Relaxed structures: Pnma Ni2Si(101) on P63/mmc Zr(0001)

4 cells of Ni2Si(101) on 14 of Zr(0001), with [10-1] along [5-4-10]; the film is strained by +0.3% and +0.2% in the plane and −0.1% along its normal. The learned potential PET-MAD placed the film on the substrate, for up to three pairs of terminations. DFT then relaxed up to 6 Å on each side of the interface, with the rest of the substrate held and the rest of the film rigid, and the same atoms of each slab alone.

The interface (96 Ni, 48 Si and 70 Zr atoms), relaxed in r2SCAN+rVV10:
214
Lattice="-1.6182 8.4082 0 -14.5634 -2.8027 0 0 0 35.84" pbc="T T F"
Zr -12.957 -1.869 6.551
Zr -9.72 -1.869 6.551
Zr -14.575 0.934 6.551
Zr -11.339 0.934 6.551
Zr -8.102 0.934 6.551
Zr -4.866 0.934 6.551
Zr -1.63 0.934 6.551
Zr -12.957 3.737 6.551
Zr -9.72 3.737 6.551
Zr -6.484 3.737 6.551
Zr -3.248 3.737 6.551
Zr -8.102 6.539 6.551
Zr -4.866 6.539 6.551
Zr -1.63 6.539 6.551
Zr -14.563 -0.936 8.978
Zr -11.326 -0.936 8.978
Zr -8.09 -0.936 8.978
Zr -12.944 1.866 8.978
Zr -9.708 1.866 8.978
Zr -6.472 1.866 8.978
Zr -3.236 1.866 8.978
Zr -14.563 4.669 8.978
Zr -11.326 4.669 8.978
Zr -8.09 4.669 8.978
Zr -4.854 4.669 8.978
Zr -1.617 4.669 8.978
Zr -6.472 7.472 8.978
Zr -3.236 7.472 8.978
Zr -12.945 -1.869 11.586
Zr -9.709 -1.868 11.586
Zr -14.563 0.934 11.586
Zr -11.327 0.934 11.586
Zr -8.091 0.934 11.586
Zr -4.854 0.934 11.586
Zr -1.618 0.934 11.586
Zr -12.945 3.737 11.586
Zr -9.709 3.737 11.586
Zr -6.473 3.737 11.586
Zr -3.236 3.737 11.586
Zr -8.091 6.54 11.586
Zr -4.854 6.54 11.586
Zr -1.618 6.54 11.586
Zr -4.914 -0.893 14.047
Zr -8.174 -0.981 14.071
Zr -9.681 1.919 14.11
Zr -14.556 -0.989 14.216
Zr -11.383 -0.957 14.175
Zr -12.97 1.91 14.154
Zr -6.437 1.861 14.164
Zr -3.168 1.897 14.217
Zr -4.853 4.536 14.219
Zr -11.317 4.64 14.164
Zr -8.008 4.647 14.211
Zr -1.68 4.636 14.211
Zr -14.519 4.659 14.203
Zr -3.272 7.509 14.16
Zr -8.093 0.803 16.533
Zr -5.156 6.363 16.506
Zr -11.189 1.007 16.578
Zr -1.76 6.521 16.647
Zr -8.149 6.681 16.553
Zr -9.783 -1.851 16.659
Zr -4.773 0.864 16.671
Zr -14.48 0.96 16.697
Zr -12.995 -1.887 16.794
Zr -1.597 0.945 16.811
Zr -12.842 3.756 16.841
Zr -9.692 3.817 16.76
Zr -6.597 3.565 16.892
Zr -3.298 3.745 16.921
Ni -8.683 1.847 18.646
Ni -12.381 1.013 18.705
Ni -4.996 2.481 18.705
Ni -1.367 3.115 18.694
Si -3.747 6.646 18.7
Ni -10.142 -0.227 18.842
Ni -6.532 0.486 18.813
Si -14.751 4.366 18.807
Si -11.132 4.979 18.891
Si -7.332 5.678 18.889
Ni -9.536 6.662 18.858
Ni -5.937 7.467 18.851
Ni -13.805 -0.889 19
Ni -2.894 1.217 18.999
Ni -13.157 5.991 18.971
Ni -2.174 8.158 19.035
Ni -5.212 4.927 19.25
Si -10.705 2.399 19.314
Ni -8.972 4.208 19.375
Ni -1.81 5.534 19.367
Ni -12.793 3.439 19.527
Si -14.297 1.569 19.646
Si -6.966 2.843 19.699
Si -3.297 3.55 19.762
Si -11.909 -0.603 20.341
Si -8.332 0.091 20.263
Si -4.719 0.793 20.341
Si -1.032 1.517 20.395
Ni -11.368 6.477 20.713
Ni -7.762 7.182 20.67
Ni -4.135 7.872 20.694
Ni -14.993 5.795 20.765
Ni -12.315 1.637 21.113
Ni -8.801 2.343 21.088
Ni -5.129 3.083 21.119
Ni -1.439 3.769 21.138
Ni -10.879 3.921 21.088
Ni -7.235 4.655 21.104
Ni -3.627 5.36 21.142
Ni -14.594 3.25 21.174
Si -9.326 5.592 21.319
Si -5.699 6.302 21.283
Si -2.07 7.023 21.298
Si -12.962 4.902 21.354
Ni -6.651 1.095 21.537
Ni -13.868 -0.289 21.599
Ni -10.225 0.363 21.597
Ni -2.994 1.803 21.596
Ni -8.101 -0.847 22.413
Ni -4.48 -0.151 22.431
Ni -11.735 -1.551 22.465
Ni -0.833 0.548 22.467
Si -10.606 2.329 22.744
Si -6.981 3.041 22.747
Si -14.244 1.644 22.772
Si -3.342 3.757 22.772
Ni -12.674 3.31 22.979
Ni -9.042 4.019 22.977
Ni -5.415 4.737 22.976
Ni -1.77 5.433 22.981
Ni -14.872 4.892 23.083
Ni -11.221 5.578 23.055
Ni -7.595 6.294 23.056
Ni -3.958 6.995 23.063
Ni -12.195 0.768 23.419
Ni -8.552 1.477 23.412
Ni -4.928 2.18 23.416
Ni -1.282 2.874 23.415
Si -6.419 0.145 23.641
Si -13.687 -1.274 23.66
Si -10.034 -0.577 23.661
Si -2.781 0.826 23.667
Si -13.016 5.038 24.453
Si -9.375 5.739 24.453
Si -5.734 6.44 24.453
Si -2.093 7.14 24.453
Ni -14.517 3.021 24.718
Ni -10.876 3.722 24.718
Ni -7.236 4.423 24.718
Ni -3.595 5.123 24.718
Ni -11.844 -1.066 25.05
Ni -8.203 -0.365 25.05
Ni -4.562 0.336 25.05
Ni -14.025 0.464 25.136
Ni -0.922 1.036 25.05
Ni -10.384 1.164 25.136
Ni -6.743 1.865 25.136
Ni -3.102 2.566 25.136
Si -12.459 2.142 25.323
Si -8.818 2.843 25.323
Si -5.178 3.544 25.323
Si -1.537 4.244 25.323
Ni -14.966 5.355 25.626
Ni -11.325 6.055 25.626
Ni -7.684 6.756 25.626
Ni -4.043 7.457 25.626
Ni -12.826 4.051 26.489
Ni -9.185 4.751 26.489
Ni -5.544 5.452 26.489
Ni -1.903 6.153 26.489
Si -13.721 -1.102 26.826
Si -10.08 -0.401 26.826
Si -6.439 0.3 26.826
Si -2.798 1 26.826
Ni -12.157 0.577 26.973
Ni -8.516 1.278 26.973
Ni -4.875 1.978 26.973
Ni -14.332 2.065 27.025
Ni -1.234 2.679 26.973
Ni -10.691 2.765 27.025
Ni -7.05 3.466 27.025
Ni -3.409 4.167 27.025
Ni -11.653 -2.045 27.271
Ni -8.012 -1.344 27.271
Ni -4.371 -0.644 27.271
Ni -0.73 0.057 27.271
Si -14.772 4.357 27.732
Si -11.132 5.058 27.732
Si -7.491 5.759 27.732
Si -3.85 6.459 27.732
Ni -13.991 0.298 28.747
Ni -10.351 0.999 28.747
Ni -6.71 1.699 28.747
Si -12.461 2.163 28.663
Ni -3.069 2.4 28.747
Si -8.82 2.864 28.663
Si -5.179 3.564 28.663
Si -1.538 4.265 28.663
Ni -13.513 -2.187 28.991
Ni -9.872 -1.486 28.991
Ni -6.231 -0.785 28.991
Ni -2.591 -0.084 28.991
Ni -12.952 4.712 29.049
Ni -9.311 5.413 29.049
Ni -5.67 6.114 29.049
Ni -2.029 6.815 29.049
Si -11.927 -0.619 29.154
Si -8.286 0.081 29.154
Si -4.645 0.782 29.154
Si -1.004 1.483 29.154
Ni -14.471 2.798 29.372
Ni -10.83 3.499 29.372
Ni -7.189 4.199 29.372
Ni -3.548 4.9 29.372

The strained slab of Pnma Ni2Si(101) alone (96 Ni and 48 Si atoms), relaxed in r2SCAN+rVV10:
144
Lattice="-1.6182 8.4082 0 -14.5634 -2.8027 0 0 0 24" pbc="T T F"
Ni -12.261 1.026 6.636
Ni -8.62 1.726 6.636
Ni -4.98 2.427 6.636
Ni -1.339 3.128 6.636
Si -14.804 4.429 6.83
Si -11.163 5.13 6.83
Si -7.522 5.83 6.83
Si -3.882 6.531 6.83
Ni -13.778 -0.901 6.978
Ni -10.137 -0.2 6.978
Ni -6.497 0.5 6.978
Ni -2.856 1.201 6.978
Ni -13.217 5.992 7.03
Ni -9.576 6.693 7.03
Ni -5.935 7.394 7.03
Ni -2.295 8.095 7.03
Si -14.265 1.627 7.346
Si -10.624 2.327 7.346
Si -6.983 3.028 7.346
Ni -12.745 3.54 7.299
Si -3.342 3.729 7.346
Ni -9.104 4.24 7.299
Ni -5.463 4.941 7.299
Ni -1.823 5.642 7.299
Si -11.963 -0.524 8.285
Si -8.322 0.177 8.285
Si -4.681 0.878 8.285
Si -1.041 1.579 8.285
Ni -13.454 -2.584 8.732
Ni -9.814 -1.884 8.732
Ni -6.173 -1.183 8.732
Ni -2.532 -0.482 8.732
Ni -12.398 1.735 8.998
Ni -8.757 2.435 8.998
Ni -5.116 3.136 8.998
Ni -14.574 3.233 9.033
Ni -1.475 3.837 8.998
Ni -10.933 3.934 9.033
Ni -7.292 4.634 9.033
Ni -3.651 5.335 9.033
Si -13.009 4.912 9.241
Si -9.368 5.613 9.241
Si -5.728 6.314 9.241
Si -2.087 7.015 9.241
Ni -13.901 -0.265 9.568
Ni -10.26 0.435 9.568
Ni -6.619 1.136 9.568
Ni -2.978 1.837 9.568
Ni -11.769 -1.533 10.4
Ni -8.129 -0.832 10.4
Ni -4.488 -0.131 10.4
Ni -0.847 0.569 10.4
Si -14.275 1.68 10.679
Si -10.635 2.38 10.679
Si -6.994 3.081 10.679
Si -3.353 3.782 10.679
Ni -12.71 3.355 10.908
Ni -9.069 4.056 10.908
Ni -5.428 4.756 10.908
Ni -1.787 5.457 10.908
Ni -14.893 4.894 11.004
Ni -11.253 5.594 11.004
Ni -7.612 6.295 11.004
Ni -3.971 6.996 11.004
Ni -12.221 0.813 11.331
Ni -8.58 1.514 11.331
Ni -4.939 2.215 11.331
Ni -1.298 2.915 11.331
Si -13.711 -1.257 11.603
Si -10.07 -0.556 11.603
Si -6.429 0.145 11.603
Si -2.788 0.846 11.603
Si -13.037 5.063 12.388
Si -9.397 5.763 12.388
Si -5.756 6.464 12.388
Si -2.115 7.165 12.388
Ni -14.539 3.046 12.653
Ni -10.898 3.746 12.653
Ni -7.257 4.447 12.653
Ni -3.616 5.148 12.653
Ni -11.866 -1.041 12.985
Ni -8.225 -0.341 12.985
Ni -4.584 0.36 12.985
Ni -0.943 1.061 12.985
Ni -14.046 0.488 13.07
Ni -10.405 1.189 13.07
Ni -6.765 1.889 13.07
Ni -3.124 2.59 13.07
Si -12.481 2.167 13.258
Si -8.84 2.867 13.258
Si -5.199 3.568 13.258
Si -1.558 4.269 13.258
Ni -14.987 5.379 13.56
Ni -11.346 6.08 13.56
Ni -7.705 6.78 13.56
Ni -4.065 7.481 13.56
Ni -12.848 4.075 14.423
Ni -9.207 4.776 14.423
Ni -5.566 5.476 14.423
Ni -1.925 6.177 14.423
Si -13.743 -1.077 14.761
Si -10.102 -0.377 14.761
Si -6.461 0.324 14.761
Si -2.82 1.025 14.761
Ni -12.179 0.602 14.908
Ni -8.538 1.302 14.908
Ni -4.897 2.003 14.908
Ni -1.256 2.704 14.908
Ni -14.353 2.089 14.96
Ni -10.712 2.79 14.96
Ni -7.071 3.491 14.96
Ni -3.431 4.191 14.96
Ni -11.674 -2.021 15.206
Ni -8.034 -1.32 15.206
Ni -4.393 -0.619 15.206
Ni -0.752 0.081 15.206
Si -14.794 4.382 15.666
Si -11.153 5.082 15.666
Si -7.512 5.783 15.666
Si -3.871 6.484 15.666
Si -12.482 2.187 16.597
Si -8.841 2.888 16.597
Si -5.2 3.589 16.597
Si -1.56 4.289 16.597
Ni -14.013 0.322 16.682
Ni -10.372 1.023 16.682
Ni -6.731 1.724 16.682
Ni -3.09 2.424 16.682
Ni -13.535 -2.162 16.926
Ni -9.894 -1.461 16.926
Ni -6.253 -0.761 16.926
Ni -2.612 -0.06 16.926
Ni -12.973 4.737 16.984
Ni -9.332 5.438 16.984
Ni -5.692 6.138 16.984
Ni -2.051 6.839 16.984
Si -11.948 -0.595 17.088
Si -8.307 0.106 17.088
Si -4.667 0.806 17.088
Si -1.026 1.507 17.088
Ni -14.492 2.823 17.307
Ni -10.852 3.523 17.307
Ni -7.211 4.224 17.307
Ni -3.57 4.925 17.307

The interface (96 Ni, 48 Si and 70 Zr atoms), relaxed in r2SCAN+rVV10:
214
Lattice="-1.6182 8.4082 0 -14.5634 -2.8027 0 0 0 36" pbc="T T F"
Zr -12.957 -1.869 6.508
Zr -9.72 -1.869 6.508
Zr -14.575 0.934 6.508
Zr -11.339 0.934 6.508
Zr -8.102 0.934 6.508
Zr -4.866 0.934 6.508
Zr -1.63 0.934 6.508
Zr -12.957 3.737 6.508
Zr -9.72 3.737 6.508
Zr -6.484 3.737 6.508
Zr -3.248 3.737 6.508
Zr -8.102 6.539 6.508
Zr -4.866 6.539 6.508
Zr -1.63 6.539 6.508
Zr -14.563 -0.936 8.935
Zr -11.326 -0.936 8.935
Zr -8.09 -0.936 8.935
Zr -12.944 1.866 8.935
Zr -9.708 1.866 8.935
Zr -6.472 1.866 8.935
Zr -3.236 1.866 8.935
Zr -14.563 4.669 8.935
Zr -11.326 4.669 8.935
Zr -8.09 4.669 8.935
Zr -4.854 4.669 8.935
Zr -1.617 4.669 8.935
Zr -6.472 7.472 8.935
Zr -3.236 7.472 8.935
Zr -12.945 -1.869 11.543
Zr -9.709 -1.868 11.543
Zr -14.563 0.934 11.543
Zr -11.327 0.934 11.543
Zr -8.091 0.934 11.543
Zr -4.854 0.934 11.543
Zr -1.618 0.934 11.543
Zr -12.945 3.737 11.543
Zr -9.709 3.737 11.543
Zr -6.473 3.737 11.543
Zr -3.236 3.737 11.543
Zr -8.091 6.54 11.543
Zr -4.854 6.54 11.543
Zr -1.618 6.54 11.543
Zr -1.557 4.702 13.95
Zr -4.982 4.82 13.994
Zr -14.507 -1.064 14.123
Zr -12.886 1.811 14.071
Zr -9.673 1.845 14.149
Zr -14.525 4.661 14.067
Zr -11.376 4.671 14.147
Zr -8.185 4.773 14.125
Zr -3.262 7.449 14.079
Zr -11.319 -0.963 14.188
Zr -8.122 -0.878 14.222
Zr -4.887 -0.796 14.201
Zr -6.436 1.9 14.194
Zr -3.192 1.86 14.157
Zr -3.353 4.088 16.299
Zr -14.863 0.762 16.463
Zr -6.53 3.961 16.513
Zr -1.633 6.51 16.503
Zr -13.097 3.532 16.599
Zr -9.811 3.74 16.619
Zr -11.463 0.805 16.726
Zr -1.515 0.85 16.717
Zr -7.992 6.702 16.725
Zr -4.871 6.693 16.664
Zr -12.891 -2.102 16.753
Zr -11.284 6.47 16.774
Zr -7.997 0.993 16.907
Zr -4.631 1.171 16.946
Si -2.579 2.925 18.505
Si -13.464 1.203 18.59
Si -9.924 1.814 18.657
Si -6.352 2.353 18.686
Ni -4.793 4.306 18.686
Ni -1.1 5.13 18.663
Ni -11.97 3.048 18.815
Ni -8.369 3.684 18.776
Ni -12.628 5.646 18.904
Ni -1.733 7.747 18.91
Ni -13.1 -1.112 19.041
Ni -9.544 -0.482 18.997
Ni -5.986 0.082 18.994
Ni -9.048 6.313 18.962
Ni -2.323 0.746 19.1
Si -3.253 6.032 19.055
Ni -5.373 7.047 19.073
Si -14.203 4.035 19.173
Si -6.866 5.374 19.15
Si -10.528 4.7 19.285
Ni -0.648 2.853 19.606
Ni -4.359 2.114 19.731
Ni -11.611 0.798 19.798
Ni -8.046 1.458 19.85
Ni -2.845 4.186 20.448
Si -11.279 -1.236 20.608
Si -7.654 -0.561 20.645
Si -0.358 0.867 20.583
Ni -13.785 2.169 20.587
Ni -6.5 3.543 20.604
Si -4.01 0.167 20.733
Ni -10.14 2.849 20.656
Ni -14.486 5.559 20.869
Ni -10.854 6.259 20.919
Ni -7.195 6.911 20.898
Ni -3.535 7.57 20.881
Ni -12.297 4.111 21.048
Ni -8.648 4.8 21.045
Ni -4.974 5.458 21.015
Ni -1.371 6.17 20.993
Ni -6.06 1.079 21.422
Ni -2.366 1.792 21.417
Ni -13.35 -0.291 21.453
Ni -9.715 0.383 21.471
Si -0.916 3.869 21.64
Si -4.528 3.223 21.695
Si -11.859 1.843 21.767
Si -8.196 2.569 21.791
Si -14.161 3.902 22.421
Si -10.502 4.589 22.442
Si -6.836 5.272 22.435
Si -3.198 5.961 22.43
Ni -1.74 8.055 22.635
Ni -12.674 5.963 22.663
Ni -9.015 6.651 22.673
Ni -5.361 7.32 22.68
Ni -4.224 1.472 23.138
Ni -13.731 1.622 23.092
Ni -10.057 2.309 23.124
Ni -6.375 3.008 23.1
Ni -2.749 3.715 23.065
Ni -11.536 0.081 23.175
Ni -7.874 0.776 23.161
Ni -0.6 2.19 23.168
Si -13.096 -1.622 23.354
Si -9.447 -0.923 23.364
Si -5.795 -0.22 23.355
Si -2.155 0.483 23.358
Ni -12.206 3.591 23.634
Ni -8.543 4.29 23.636
Ni -4.891 4.982 23.635
Ni -1.272 5.699 23.636
Ni -14.32 4.836 24.531
Ni -10.68 5.536 24.531
Ni -7.039 6.237 24.531
Ni -3.398 6.938 24.531
Si -11.815 1.632 24.824
Si -8.174 2.333 24.824
Si -4.533 3.034 24.824
Si -0.892 3.734 24.824
Ni -11.196 -1.593 25.031
Ni -7.556 -0.892 25.031
Ni -3.915 -0.191 25.031
Ni -13.381 -0.039 24.995
Ni -0.274 0.51 25.031
Ni -9.74 0.661 24.995
Ni -6.099 1.362 24.995
Ni -2.458 2.063 24.995
Ni -13.868 2.486 25.429
Ni -10.228 3.187 25.429
Ni -6.587 3.888 25.429
Ni -2.946 4.588 25.429
Si -12.377 4.552 25.712
Si -8.737 5.253 25.712
Si -5.096 5.953 25.712
Si -1.455 6.654 25.712
Si -13.037 -1.83 26.393
Si -9.396 -1.129 26.393
Si -5.755 -0.428 26.393
Si -2.114 0.272 26.393
Ni -11.545 0.233 26.702
Ni -7.904 0.934 26.702
Ni -4.263 1.635 26.702
Ni -0.623 2.335 26.702
Ni -14.219 4.308 27.072
Ni -10.578 5.009 27.072
Ni -6.937 5.71 27.072
Ni -3.296 6.41 27.072
Ni -12.046 2.838 27.185
Ni -8.405 3.538 27.185
Ni -4.764 4.239 27.185
Ni -1.123 4.94 27.185
Si -13.614 1.177 27.498
Si -9.973 1.878 27.498
Si -6.332 2.579 27.498
Si -2.691 3.279 27.498
Ni -12.706 6.256 27.546
Ni -9.065 6.957 27.546
Ni -5.424 7.658 27.546
Ni -1.783 8.358 27.546
Ni -13.23 -0.82 28.445
Ni -9.589 -0.119 28.445
Ni -5.948 0.582 28.445
Ni -2.307 1.282 28.445
Ni -11.724 1.164 28.981
Ni -8.083 1.865 28.981
Ni -4.442 2.566 28.981
Ni -13.922 2.8 29.007
Ni -0.801 3.266 28.981
Ni -10.281 3.501 29.007
Ni -6.64 4.202 29.007
Si -12.342 4.394 28.951
Ni -2.999 4.902 29.007
Si -8.701 5.095 28.951
Si -5.06 5.796 28.951
Si -1.419 6.497 28.951
Ni -14.421 5.379 29.292
Ni -10.781 6.08 29.292
Ni -7.14 6.781 29.292
Ni -3.499 7.481 29.292
Si -11.29 -1.085 29.573
Si -7.649 -0.384 29.573
Si -4.008 0.316 29.573
Si -0.367 1.017 29.573

The strained slab of Pnma Ni2Si(101) alone (96 Ni and 48 Si atoms), relaxed in r2SCAN+rVV10:
144
Lattice="-1.6182 8.4082 0 -14.5634 -2.8027 0 0 0 24" pbc="T T F"
Si -13.593 1.044 6.498
Si -9.953 1.745 6.498
Si -6.312 2.445 6.498
Si -2.671 3.146 6.498
Ni -12.077 2.974 6.708
Ni -8.437 3.675 6.708
Ni -4.796 4.375 6.708
Ni -1.155 5.076 6.708
Ni -13.169 -1.161 7.039
Ni -9.529 -0.461 7.039
Ni -5.888 0.24 7.039
Ni -2.247 0.941 7.039
Si -14.151 3.941 6.968
Si -10.511 4.642 6.968
Si -6.87 5.343 6.968
Ni -12.567 5.52 6.971
Si -3.229 6.043 6.968
Ni -8.927 6.221 6.971
Ni -5.286 6.921 6.971
Ni -1.645 7.622 6.971
Ni -11.659 0.798 7.639
Ni -8.018 1.499 7.638
Ni -4.377 2.2 7.639
Ni -0.736 2.9 7.638
Si -11.264 -1.251 8.447
Si -7.623 -0.55 8.447
Si -3.982 0.151 8.447
Si -0.342 0.851 8.446
Ni -13.801 2.12 8.506
Ni -10.16 2.821 8.506
Ni -6.519 3.522 8.506
Ni -2.878 4.222 8.506
Ni -14.445 5.465 8.752
Ni -10.804 6.166 8.753
Ni -7.163 6.867 8.753
Ni -3.522 7.567 8.752
Ni -12.281 4.034 8.978
Ni -8.64 4.735 8.978
Ni -5 5.436 8.978
Ni -1.359 6.136 8.978
Ni -13.332 -0.316 9.381
Ni -9.691 0.385 9.381
Ni -6.05 1.085 9.381
Ni -2.409 1.786 9.381
Si -11.848 1.784 9.656
Si -8.207 2.485 9.656
Si -4.566 3.186 9.656
Si -0.926 3.886 9.655
Si -14.141 3.889 10.357
Si -10.501 4.59 10.357
Si -6.86 5.29 10.357
Si -3.219 5.991 10.357
Ni -12.656 5.982 10.533
Ni -9.015 6.683 10.533
Ni -5.374 7.383 10.532
Ni -1.734 8.084 10.532
Ni -13.704 1.618 11.026
Ni -10.063 2.319 11.026
Ni -6.422 3.019 11.026
Ni -2.781 3.72 11.026
Ni -11.519 0.074 11.099
Ni -7.878 0.775 11.1
Ni -4.237 1.476 11.099
Ni -0.597 2.177 11.1
Si -13.08 -1.628 11.282
Si -9.439 -0.927 11.281
Si -5.798 -0.226 11.282
Si -2.157 0.474 11.282
Ni -12.199 3.602 11.56
Ni -8.558 4.303 11.56
Ni -4.917 5.004 11.56
Ni -1.276 5.705 11.56
Ni -14.324 4.832 12.455
Ni -10.683 5.533 12.455
Ni -7.042 6.234 12.455
Ni -3.401 6.934 12.455
Si -11.818 1.629 12.748
Si -8.177 2.329 12.748
Si -4.536 3.03 12.748
Si -0.895 3.731 12.748
Ni -13.384 -0.043 12.919
Ni -9.743 0.658 12.919
Ni -6.103 1.359 12.919
Ni -2.462 2.059 12.919
Ni -11.2 -1.596 12.955
Ni -7.559 -0.895 12.955
Ni -3.918 -0.195 12.955
Ni -0.277 0.506 12.955
Ni -13.872 2.483 13.352
Ni -10.231 3.183 13.352
Ni -6.59 3.884 13.352
Ni -2.949 4.585 13.352
Si -12.381 4.548 13.635
Si -8.74 5.249 13.635
Si -5.099 5.95 13.635
Si -1.458 6.65 13.635
Si -13.04 -1.833 14.316
Si -9.399 -1.133 14.316
Si -5.758 -0.432 14.316
Si -2.117 0.269 14.316
Ni -11.548 0.23 14.626
Ni -7.907 0.931 14.626
Ni -4.267 1.631 14.626
Ni -0.626 2.332 14.626
Ni -14.222 4.305 14.995
Ni -10.581 5.005 14.995
Ni -6.94 5.706 14.995
Ni -3.3 6.407 14.995
Ni -12.049 2.834 15.108
Ni -8.408 3.535 15.108
Ni -4.767 4.236 15.108
Ni -1.127 4.936 15.108
Si -13.617 1.174 15.422
Si -9.976 1.875 15.422
Si -6.335 2.575 15.422
Si -2.694 3.276 15.422
Ni -12.709 6.253 15.469
Ni -9.068 6.954 15.469
Ni -5.427 7.654 15.469
Ni -1.786 8.355 15.469
Ni -13.233 -0.823 16.369
Ni -9.592 -0.122 16.369
Ni -5.951 0.578 16.369
Ni -2.31 1.279 16.369
Ni -11.727 1.161 16.905
Ni -8.086 1.862 16.905
Ni -4.445 2.562 16.905
Ni -13.925 2.797 16.931
Ni -0.805 3.263 16.905
Ni -10.284 3.498 16.931
Ni -6.644 4.198 16.931
Si -12.345 4.391 16.874
Ni -3.003 4.899 16.931
Si -8.704 5.092 16.874
Si -5.063 5.792 16.874
Si -1.422 6.493 16.874
Ni -14.425 5.376 17.215
Ni -10.784 6.077 17.215
Ni -7.143 6.777 17.215
Ni -3.502 7.478 17.215
Si -11.293 -1.088 17.496
Si -7.652 -0.388 17.496
Si -4.011 0.313 17.496
Si -0.37 1.014 17.496
